Relaxed crystal structures

Ca2Pd5P2 (P4/mmm), relaxed in r2SCAN:
{"group": "P4/mmm", "cell": {"a": 4.146, "c": 8.728}, "sites": [["Ca", "1a", 0, 0, 0], ["Ca", "1b", 0, 0, 0.5], ["Pd", "1c", 0.5, 0.5, 0], ["Pd", "4i", 0, 0.5, 0.2382], ["P", "2h", 0.5, 0.5, 0.3745]]}

Nd3P2Te (P-3m1), relaxed in r2SCAN:
{"group": "P-3m1", "cell": {"a": 4.245, "c": 10.681}, "sites": [["Nd", "1a", 0, 0, 0], ["Nd", "2d", "1/3", "2/3", 0.3013], ["P", "2d", "1/3", "2/3", 0.8408], ["Te", "1b", 0, 0, 0.5]]}

La2PTe (R-3m), relaxed in r2SCAN:
{"group": "R-3m", "cell": {"a": 4.374, "c": 22.353}, "sites": [["La", "6c", 0, 0, 0.2612], ["P", "3a", 0, 0, 0], ["Te", "3b", 0, 0, 0.5]]}

Pr2AuP3 (Pnma), relaxed in r2SCAN:
{"group": "Pnma", "cell": {"a": 7.782, "b": 4.218, "c": 16.386}, "sites": [["Pr", "4c", 0.092, 0.25, 0.2063], ["Pr", "4c", 0.2359, 0.25, 0.4797], ["Au", "4c", -0.0045, 0.25, 0.6432], ["P", "4c", 0.0358, 0.25, 0.9048], ["P", "4c", 0.2021, 0.25, 0.7972], ["P", "4c", 0.3863, 0.25, 0.0917]]}

SmIr3P (I4mm), relaxed in r2SCAN:
{"group": "I4mm", "cell": {"a": 3.997, "c": 10.558}, "sites": [["Sm", "2a", 0, 0, 0], ["Ir", "2a", 0, 0, 0.4142], ["Ir", "4b", 0, 0.5, 0.2412], ["P", "2a", 0, 0, 0.6257]]}
